Relaxed point defects in CaO2 (C2/c)

Each is one defect in a periodic cell, named by the atoms that it adds and removes. Nearby atoms may have rearranged, and its site needn't be the most stable one. Unless it was free, the lattice is the bulk crystal's, which may come from another functional.

O in place of one Ca atom (Ca23O49, charge -1, atomic moments summing to 0.9 μB), loosely relaxed in r2SCAN:
72
Lattice="-6.5577 5.4537 6.3031 6.5577 5.4537 -6.3031 -6.9765 5.4537 -6.0261" pbc="T T T"
Ca -1.24 9.647 -10.761
O -0.674 8.55 -8.667
O -4.044 10.35 -8.622
Ca -2.813 8.548 -7.669
Ca -2.776 12.218 -7.743
O 1.811 8.479 -6.735
O -1.608 10.361 -6.678
O -4.939 12.219 -6.673
O -1.637 6.763 -6.642
O -5.002 8.485 -6.586
O 4.489 5.931 -5.791
O -2.269 5.943 -5.555
O 1.103 7.746 -5.642
O -2.279 9.595 -5.574
O -5.563 11.438 -5.557
O -5.737 7.689 -5.512
O -5.618 15.034 -5.503
Ca 2.389 5.97 -4.688
O -6.433 8.528 -4.677
Ca -1.017 4.128 -4.62
Ca -1.037 7.772 -4.598
Ca -1.034 11.42 -4.635
Ca -4.403 5.885 -4.468
Ca -4.399 9.649 -4.481
Ca -7.722 11.304 -4.483
Ca -4.404 13.212 -4.519
O 3.573 4.117 -3.704
O 3.49 7.791 -3.67
O 0.21 9.592 -3.681
O -3.155 4.099 -3.55
O 0.205 5.953 -3.649
O -3.215 7.725 -3.596
O -3.163 11.434 -3.54
O -6.585 13.265 -3.492
O -6.498 5.868 -3.399
O -6.023 10.465 -3.02
O -0.406 3.105 -2.552
O -0.425 6.775 -2.561
O -0.479 10.333 -2.573
O -3.821 8.497 -2.469
O -3.805 4.849 -2.433
O -7.162 6.622 -2.367
O -7.339 10.304 -2.397
O -3.759 12.241 -2.426
O -10.641 8.594 -2.287
O -10.629 12.196 -2.286
Ca 0.795 4.94 -1.569
Ca -6.033 8.553 -1.561
Ca 0.775 8.561 -1.556
Ca -2.649 10.325 -1.503
Ca -6.002 12.141 -1.452
Ca -2.525 3.078 -1.388
Ca -5.958 4.842 -1.36
Ca -2.611 6.664 -1.423
Ca -9.391 10.38 -1.34
O -1.379 1.174 -0.558
O -1.275 4.945 -0.611
O -4.824 6.759 -0.466
O -1.378 8.54 -0.52
O -8.154 8.56 -0.396
O -4.785 10.323 -0.426
O -11.573 10.429 -0.283
O -2.394 4.708 0.306
O -1.995 7.76 0.602
O -5.416 5.951 0.651
O -8.808 7.775 0.703
O -5.426 9.566 0.685
Ca -4.158 4.121 1.627
Ca -4.184 7.758 1.602
O -2.983 5.987 2.628
O -6.361 7.75 2.639
Ca -5.857 6.694 4.681
